Relaxed structures: I4/mcm CuAl2(110) on Fm-3m ZrN(100)

5 cells of CuAl2(110) on 9 of ZrN(100), with [001] along [001]; the film is strained by −2.7% and −4.4% in the plane and +2.7% along its normal. The learned potential PET-MAD placed the film on the substrate, for up to three pairs of terminations. DFT then relaxed up to 6 Å on each side of the interface, with the rest of the substrate held and the rest of the film rigid, and the same atoms of each slab alone.

The interface (60 Al, 30 Cu, 54 N and 54 Zr atoms), relaxed in r2SCAN+rVV10:
198
Lattice="3.2387 3.2387 0 -16.1933 12.9546 0 0 0 38.4" pbc="T T F"
N -3.234 3.24 6.562
N 0.004 3.24 6.562
N -6.473 6.478 6.562
N -3.234 6.478 6.562
N -9.712 9.717 6.562
N -6.473 9.717 6.562
N -16.189 12.956 6.562
N -12.95 12.956 6.562
N -9.712 12.956 6.562
Zr -1.618 1.62 6.766
Zr 1.621 1.62 6.766
Zr -4.857 4.858 6.766
Zr -1.618 4.858 6.766
Zr -8.095 8.097 6.766
Zr -4.857 8.097 6.766
Zr -11.334 11.336 6.766
Zr -8.095 11.336 6.766
Zr -11.334 14.574 6.766
N -1.617 1.619 8.918
N 1.621 1.619 8.918
N -4.856 4.857 8.918
N -1.617 4.857 8.918
N -8.095 8.096 8.918
N -4.856 8.096 8.918
N -11.333 11.335 8.918
N -8.095 11.335 8.918
N -11.333 14.573 8.918
Zr -3.239 3.237 8.95
Zr 0 3.238 8.95
Zr 3.238 3.238 8.95
Zr -6.478 6.476 8.95
Zr -3.239 6.476 8.95
Zr -9.716 9.715 8.95
Zr -6.478 9.715 8.95
Zr -12.955 12.954 8.95
Zr -9.717 12.954 8.95
N 0 0 11.227
Zr -1.619 1.619 11.227
Zr 1.619 1.619 11.227
N -3.239 3.239 11.227
N 0 3.239 11.227
Zr -4.858 4.858 11.227
Zr -1.619 4.858 11.227
N -6.477 6.477 11.227
N -3.239 6.477 11.227
Zr -8.097 8.097 11.227
Zr -4.858 8.097 11.227
N -9.716 9.716 11.227
N -6.477 9.716 11.227
Zr -11.335 11.335 11.227
Zr -8.097 11.335 11.227
N -12.955 12.955 11.227
N -9.716 12.955 11.227
Zr -11.335 14.574 11.227
Zr 0 0 13.517
N -1.619 1.619 13.517
N 1.619 1.619 13.517
Zr -3.239 3.239 13.517
Zr 0 3.239 13.517
N -4.858 4.858 13.517
N -1.619 4.858 13.517
Zr -6.477 6.477 13.517
Zr -3.239 6.477 13.517
N -8.097 8.097 13.517
N -4.858 8.097 13.517
Zr -9.716 9.716 13.517
Zr -6.477 9.716 13.517
N -11.335 11.335 13.517
N -8.097 11.335 13.517
Zr -12.955 12.955 13.517
Zr -9.716 12.955 13.517
N -11.335 14.574 13.517
Zr -1.651 1.637 15.784
N -0.007 3.23 15.841
N 3.23 3.233 15.84
Zr -1.627 4.862 15.823
Zr -8.066 8.126 15.754
Zr -4.814 8.095 15.786
N -6.453 9.74 15.828
Zr -8.098 11.379 15.785
Zr -14.556 14.543 15.783
Zr -11.332 14.566 15.822
N -3.245 3.238 15.938
Zr -4.849 4.848 15.851
N -6.454 6.493 15.88
N -3.233 6.476 15.918
N -9.7 9.739 15.879
Zr -11.346 11.345 15.85
N -12.955 12.949 15.938
N -9.718 12.961 15.918
N -1.647 1.597 18.007
N -1.613 4.857 18.004
N -8.054 8.14 17.995
N -4.824 8.137 17.985
Zr -6.405 9.789 18.043
N -8.057 11.371 17.984
N -14.597 14.547 18.007
N -11.338 14.581 18.003
Zr 0.028 3.193 18.071
Zr 3.193 3.267 18.071
N -4.89 4.874 18.144
Zr -6.5 6.604 18.147
Zr -9.59 9.694 18.146
N -11.319 11.304 18.142
Zr -3.224 6.402 18.236
Zr -9.791 12.971 18.235
Zr -3.202 3.181 18.328
Zr -13.013 12.992 18.33
Al -5.261 4.887 20.122
Cu -4.753 8.361 20.058
Al -11.307 10.936 20.119
Cu -7.834 11.443 20.053
Al -0.99 3.637 20.673
Al -7.128 9.068 20.663
Al -12.557 15.206 20.674
Cu -0.258 1.32 21.026
Cu 1.319 2.982 21.028
Cu -3.208 4.292 21.127
Cu -1.625 5.954 21.057
Cu -6.411 6.796 21.063
Cu -9.4 9.786 21.064
Cu -13.477 11.334 21.054
Cu -11.9 12.988 21.128
Al -3.948 6.62 21.728
Al -9.569 12.251 21.726
Al -8.711 7.485 21.829
Al 0.67 5.232 21.933
Al -14.201 13.627 21.933
Al -5.95 8.306 23.112
Al -7.889 10.243 23.112
Al -0.008 2.63 23.214
Al 2.629 3.234 23.213
Al -4.542 3.974 23.23
Al -1.874 4.534 23.227
Al -12.22 11.653 23.229
Al -11.658 14.323 23.226
Al -6.546 5.725 23.254
Al -10.469 9.648 23.257
Al -3.926 6.473 24.468
Al -8.438 7.755 24.486
Al -9.72 12.267 24.468
Al 0.651 5.195 24.557
Al -14.238 13.605 24.558
Cu -0.319 1.297 25.381
Cu 1.298 2.92 25.379
Cu -3.234 4.228 25.397
Cu -1.633 5.858 25.357
Cu -6.191 7.093 25.39
Cu -4.592 8.723 25.366
Cu -9.101 10.002 25.388
Cu -13.573 11.322 25.356
Cu -7.47 11.602 25.368
Cu -11.966 12.96 25.397
Al -0.98 3.554 26.216
Al -5.514 4.849 26.216
Al -6.81 9.383 26.216
Al -11.344 10.679 26.216
Al -12.639 15.213 26.216
Al 0.999 1.568 27.533
Al -3.535 2.863 27.533
Al 1.564 4.239 27.532
Al -2.97 5.534 27.532
Al -7.504 6.83 27.532
Al -4.83 7.398 27.533
Al -9.365 8.693 27.533
Al -8.799 11.364 27.532
Al -13.333 12.659 27.532
Al -10.66 13.227 27.533
Al -0.987 3.553 28.916
Al -5.521 4.849 28.916
Al -6.816 9.383 28.916
Al -11.35 10.678 28.916
Al -12.646 15.213 28.916
Cu -0.338 1.286 29.674
Cu 1.282 2.903 29.673
Cu -3.252 4.198 29.673
Cu -1.633 5.82 29.674
Cu -6.167 7.116 29.674
Cu -4.547 8.732 29.673
Cu -9.082 10.028 29.673
Cu -13.616 11.323 29.673
Cu -7.463 11.65 29.674
Cu -11.997 12.945 29.674
Al 0.631 5.168 30.686
Al -3.903 6.464 30.686
Al -8.437 7.759 30.686
Al -9.733 12.293 30.686
Al -14.267 13.589 30.686
Al -0.035 2.598 31.873
Al 2.592 3.211 31.873
Al -4.569 3.893 31.873
Al -1.943 4.506 31.873
Al -6.477 5.802 31.873
Al -5.865 8.428 31.873
Al -10.399 9.723 31.873
Al -7.772 10.336 31.873
Al -12.306 11.631 31.873
Al -11.694 14.257 31.873

The strained slab of I4/mcm CuAl2(110) alone (60 Al and 30 Cu atoms), relaxed in r2SCAN+rVV10:
90
Lattice="3.2387 3.2387 0 -16.1933 12.9546 0 0 0 25.6" pbc="T T F"
Al -0.975 3.562 7.05
Al -5.509 4.858 7.05
Al -6.804 9.392 7.05
Al -11.339 10.687 7.05
Al -12.634 15.221 7.05
Cu -0.328 1.295 7.672
Cu 1.292 2.914 7.675
Cu -3.242 4.21 7.676
Cu -1.623 5.83 7.672
Cu -6.157 7.125 7.672
Cu -4.537 8.744 7.675
Cu -9.072 10.039 7.675
Cu -13.606 11.335 7.676
Cu -7.453 11.659 7.672
Cu -11.987 12.954 7.672
Al 0.644 5.181 8.482
Al -3.89 6.477 8.482
Al -8.424 7.773 8.482
Al -9.72 12.306 8.482
Al -14.254 13.602 8.482
Al -0.035 2.623 9.824
Al 2.622 3.208 9.824
Al -4.568 3.919 9.824
Al -1.911 4.504 9.824
Al -6.445 5.8 9.824
Al -5.864 8.453 9.824
Al -10.398 9.748 9.824
Al -7.741 10.334 9.824
Al -12.276 11.629 9.824
Al -11.694 14.283 9.824
Al 0.647 5.184 11.146
Al -3.887 6.48 11.146
Al -8.421 7.776 11.146
Al -9.716 12.31 11.146
Al -14.25 13.605 11.146
Cu -0.325 1.298 11.996
Cu 1.295 2.917 11.993
Cu -3.239 4.212 11.993
Cu -1.62 5.832 11.996
Cu -6.154 7.128 11.996
Cu -4.534 8.746 11.993
Cu -9.069 10.042 11.993
Cu -13.603 11.337 11.993
Cu -7.45 11.662 11.996
Cu -11.984 12.957 11.996
Al -0.97 3.567 12.836
Al -5.505 4.862 12.836
Al -6.8 9.396 12.836
Al -11.334 10.692 12.836
Al -12.63 15.226 12.836
Al 1.009 1.581 14.153
Al -3.525 2.876 14.153
Al 1.574 4.252 14.151
Al -2.96 5.547 14.151
Al -7.494 6.843 14.151
Al -4.821 7.41 14.153
Al -9.355 8.706 14.153
Al -8.79 11.377 14.151
Al -13.324 12.672 14.151
Al -10.65 13.24 14.153
Al -0.977 3.566 15.536
Al -5.511 4.862 15.536
Al -6.806 9.396 15.536
Al -11.341 10.691 15.536
Al -12.636 15.225 15.536
Cu -0.328 1.299 16.294
Cu 1.292 2.916 16.292
Cu -3.242 4.211 16.292
Cu -1.623 5.833 16.294
Cu -6.158 7.129 16.294
Cu -4.538 8.745 16.292
Cu -9.072 10.041 16.292
Cu -13.606 11.336 16.292
Cu -7.453 11.663 16.294
Cu -11.987 12.958 16.294
Al 0.641 5.181 17.306
Al -3.893 6.476 17.306
Al -8.427 7.772 17.306
Al -9.723 12.306 17.306
Al -14.257 13.602 17.306
Al -0.025 2.611 18.493
Al 2.601 3.224 18.493
Al -4.56 3.906 18.493
Al -1.933 4.519 18.493
Al -6.467 5.814 18.493
Al -5.855 8.44 18.493
Al -10.389 9.736 18.493
Al -7.762 10.349 18.493
Al -12.297 11.644 18.493
Al -11.685 14.27 18.493

The interface (60 Al, 30 Cu, 54 N and 54 Zr atoms), relaxed in r2SCAN+rVV10:
198
Lattice="3.2387 3.2387 0 -16.1933 12.9546 0 0 0 40.32" pbc="T T F"
N -3.234 3.24 7.436
N 0.004 3.24 7.436
N -6.473 6.478 7.436
N -3.234 6.478 7.436
N -9.712 9.717 7.436
N -6.473 9.717 7.436
N -16.189 12.956 7.436
N -12.95 12.956 7.436
N -9.712 12.956 7.436
Zr -1.618 1.62 7.639
Zr 1.621 1.62 7.639
Zr -4.857 4.858 7.639
Zr -1.618 4.858 7.639
Zr -8.095 8.097 7.639
Zr -4.857 8.097 7.639
Zr -11.334 11.336 7.639
Zr -8.095 11.336 7.639
Zr -11.334 14.574 7.639
N -1.617 1.619 9.791
N 1.621 1.619 9.791
Zr -3.239 3.237 9.823
Zr 0 3.238 9.823
Zr 3.238 3.238 9.823
N -4.856 4.857 9.791
N -1.617 4.857 9.791
Zr -6.478 6.476 9.823
Zr -3.239 6.476 9.823
N -8.095 8.096 9.791
N -4.856 8.096 9.791
Zr -9.716 9.715 9.823
Zr -6.478 9.715 9.823
N -11.333 11.335 9.791
N -8.095 11.335 9.791
Zr -12.955 12.954 9.823
Zr -9.717 12.954 9.823
N -11.333 14.573 9.791
N 0 0 12.1
Zr -1.619 1.619 12.1
Zr 1.619 1.619 12.1
N -3.239 3.239 12.1
N 0 3.239 12.1
Zr -4.858 4.858 12.1
Zr -1.619 4.858 12.1
N -6.477 6.477 12.1
N -3.239 6.477 12.1
Zr -8.097 8.097 12.1
Zr -4.858 8.097 12.1
N -9.716 9.716 12.1
N -6.477 9.716 12.1
Zr -11.335 11.335 12.1
Zr -8.097 11.335 12.1
N -12.955 12.955 12.1
N -9.716 12.955 12.1
Zr -11.335 14.574 12.1
Zr 0 0 14.39
N -1.619 1.619 14.39
N 1.619 1.619 14.39
Zr -3.239 3.239 14.39
Zr 0 3.239 14.39
N -4.858 4.858 14.39
N -1.619 4.858 14.39
Zr -6.477 6.477 14.39
Zr -3.239 6.477 14.39
N -8.097 8.097 14.39
N -4.858 8.097 14.39
Zr -9.716 9.716 14.39
Zr -6.477 9.716 14.39
N -11.335 11.335 14.39
N -8.097 11.335 14.39
Zr -12.955 12.955 14.39
Zr -9.716 12.955 14.39
N -11.335 14.574 14.39
Zr -1.613 1.621 16.665
N -3.228 3.243 16.735
N 0.001 3.238 16.741
N 3.234 3.235 16.744
Zr -4.852 4.867 16.695
Zr -1.614 4.874 16.659
Zr -8.08 8.101 16.659
Zr -4.849 8.102 16.695
N -9.717 9.717 16.741
N -6.473 9.726 16.735
Zr -11.361 11.349 16.7
Zr -8.095 11.341 16.664
N -9.72 12.949 16.744
Zr -14.561 14.549 16.7
Zr -11.336 14.573 16.716
N -6.468 6.485 16.776
N -3.231 6.487 16.776
N -12.956 12.954 16.806
N -1.626 4.889 18.847
N -8.066 8.09 18.847
N -1.625 1.613 18.864
N -4.812 4.849 18.938
N -4.865 8.143 18.939
N -8.104 11.329 18.864
N -11.328 14.581 18.883
N 1.592 1.621 18.975
Zr -3.174 3.249 19.031
Zr 3.207 3.237 19.025
Zr -0.021 3.295 19.015
Zr -9.661 9.693 19.014
Zr -6.466 9.782 19.032
N -11.336 11.308 18.976
Zr -9.718 12.922 19.023
Zr -3.185 6.442 19.067
Zr -6.513 6.53 19.07
Zr -12.931 12.979 19.375
Al -5.17 4.963 21.12
Al -4.751 7.78 21.122
Al 1.195 1.596 21.192
Al -11.353 10.91 21.188
Al -1.024 3.261 21.726
Al -9.691 8.687 21.725
Al -10.67 13.399 21.705
Al -12.505 15.231 21.703
Al -0.478 5.982 21.756
Al -6.967 9.233 21.755
Al -2.991 5.412 22.696
Al -7.537 6.722 22.697
Al -13.296 12.608 22.741
Al 1.546 4.076 22.822
Al -8.874 11.255 22.824
Cu -5.234 6.068 23.616
Cu -3.642 7.715 23.606
Cu -11.073 11.914 23.72
Cu -13.99 14.831 23.716
Cu -2.386 3.129 23.826
Cu -0.759 4.731 23.806
Cu -8.218 8.95 23.804
Cu -12.677 10.297 23.814
Cu -6.581 10.563 23.827
Cu -15.606 13.226 23.815
Al -4.657 3.819 24.512
Al -5.889 8.294 24.512
Al -11.71 14.193 24.522
Al -0.075 2.495 24.561
Al -10.454 9.634 24.562
Al -6.569 5.762 25.84
Al -3.944 6.379 25.84
Al 2.479 3.199 25.908
Al -2.087 4.504 25.928
Al 0.604 5.048 25.932
Al -8.443 7.623 25.928
Al -7.903 10.312 25.931
Al -12.41 11.63 25.912
Al -9.747 12.19 25.909
Al -14.271 13.493 25.912
Al -0.069 2.514 27.231
Al -4.603 3.809 27.231
Al -5.898 8.344 27.231
Al -10.432 9.639 27.231
Al -11.728 14.173 27.231
Cu -2.336 3.163 28.065
Cu -0.717 4.781 28.064
Cu -5.251 6.077 28.064
Cu -3.632 7.697 28.065
Cu -8.166 8.992 28.065
Cu -12.7 10.287 28.065
Cu -6.546 10.611 28.064
Cu -11.08 11.906 28.064
Cu -15.614 13.202 28.064
Cu -13.995 14.822 28.065
Al 1.552 4.134 28.885
Al -2.982 5.43 28.885
Al -7.517 6.725 28.885
Al -8.812 11.259 28.885
Al -13.346 12.555 28.885
Al 0.868 1.574 30.222
Al -1.008 3.45 30.221
Al -5.542 4.745 30.221
Al -0.427 6.108 30.222
Al -4.961 7.403 30.222
Al -9.495 8.699 30.222
Al -6.837 9.279 30.221
Al -11.372 10.575 30.221
Al -10.791 13.233 30.222
Al -12.667 15.109 30.221
Al 1.548 4.129 31.579
Al -2.986 5.425 31.579
Al -7.52 6.72 31.579
Al -8.816 11.254 31.579
Al -13.35 12.55 31.579
Cu -2.34 3.157 32.374
Cu -0.72 4.776 32.368
Cu -5.254 6.071 32.368
Cu -3.635 7.691 32.374
Cu -8.169 8.986 32.374
Cu -12.703 10.282 32.374
Cu -6.55 10.606 32.368
Cu -11.084 11.901 32.368
Cu -15.618 13.197 32.368
Cu -13.999 14.816 32.374
Al -0.073 2.509 32.953
Al -4.607 3.805 32.953
Al -5.903 8.339 32.953
Al -10.437 9.634 32.953
Al -11.732 14.168 32.953

The strained slab of I4/mcm CuAl2(110) alone (60 Al and 30 Cu atoms), relaxed in r2SCAN+rVV10:
90
Lattice="3.2387 3.2387 0 -16.1933 12.9546 0 0 0 25.6" pbc="T T F"
Al 0.911 1.596 7.103
Al -0.986 3.497 7.102
Al -5.52 4.792 7.102
Al -0.384 6.13 7.102
Al -4.919 7.425 7.103
Al -9.453 8.72 7.102
Al -6.815 9.326 7.102
Al -11.349 10.622 7.102
Al -10.748 13.256 7.102
Al -12.644 15.156 7.102
Al 1.582 4.166 8.32
Al -2.952 5.461 8.32
Al -7.486 6.756 8.32
Al -8.782 11.291 8.32
Al -13.316 12.586 8.32
Cu -2.304 3.194 9.309
Cu -0.685 4.813 9.309
Cu -5.218 6.108 9.31
Cu -3.6 7.729 9.308
Cu -8.134 9.024 9.307
Cu -12.668 10.32 9.308
Cu -6.514 10.643 9.31
Cu -11.048 11.938 9.309
Cu -15.582 13.234 9.31
Cu -13.963 14.854 9.307
Al -0.037 2.546 10.048
Al -4.571 3.841 10.048
Al -5.867 8.375 10.048
Al -10.401 9.671 10.048
Al -11.696 14.205 10.048
Al 2.512 3.238 11.447
Al -2.023 4.534 11.447
Al 0.657 5.093 11.446
Al -6.557 5.829 11.447
Al -3.877 6.388 11.447
Al -8.411 7.684 11.446
Al -7.852 10.363 11.447
Al -12.386 11.659 11.447
Al -9.707 12.218 11.446
Al -14.241 13.513 11.446
Al -0.033 2.546 12.77
Al -4.567 3.841 12.77
Al -5.863 8.375 12.77
Al -10.397 9.671 12.77
Al -11.692 14.205 12.77
Cu -2.3 3.194 13.605
Cu -0.681 4.813 13.603
Cu -5.215 6.109 13.603
Cu -3.596 7.728 13.605
Cu -8.13 9.024 13.605
Cu -12.664 10.319 13.605
Cu -6.51 10.643 13.603
Cu -11.045 11.938 13.603
Cu -15.579 13.234 13.603
Cu -13.96 14.853 13.605
Al 1.587 4.166 14.424
Al -2.947 5.461 14.424
Al -7.481 6.757 14.424
Al -8.776 11.291 14.424
Al -13.31 12.586 14.424
Al 0.904 1.605 15.761
Al -0.972 3.481 15.761
Al -5.506 4.777 15.761
Al -0.391 6.139 15.761
Al -4.925 7.435 15.761
Al -9.46 8.73 15.761
Al -6.802 9.311 15.761
Al -11.336 10.607 15.761
Al -10.755 13.264 15.761
Al -12.631 15.141 15.761
Al 1.584 4.161 17.119
Al -2.95 5.456 17.119
Al -7.485 6.752 17.119
Al -8.78 11.286 17.119
Al -13.314 12.581 17.119
Cu -2.304 3.188 17.913
Cu -0.684 4.808 17.908
Cu -5.218 6.103 17.908
Cu -3.599 7.723 17.913
Cu -8.133 9.018 17.913
Cu -12.668 10.314 17.913
Cu -6.514 10.637 17.908
Cu -11.048 11.933 17.908
Cu -15.582 13.228 17.908
Cu -13.963 14.848 17.913
Al -0.037 2.541 18.492
Al -4.572 3.836 18.492
Al -5.867 8.371 18.492
Al -10.401 9.666 18.492
Al -11.697 14.2 18.492
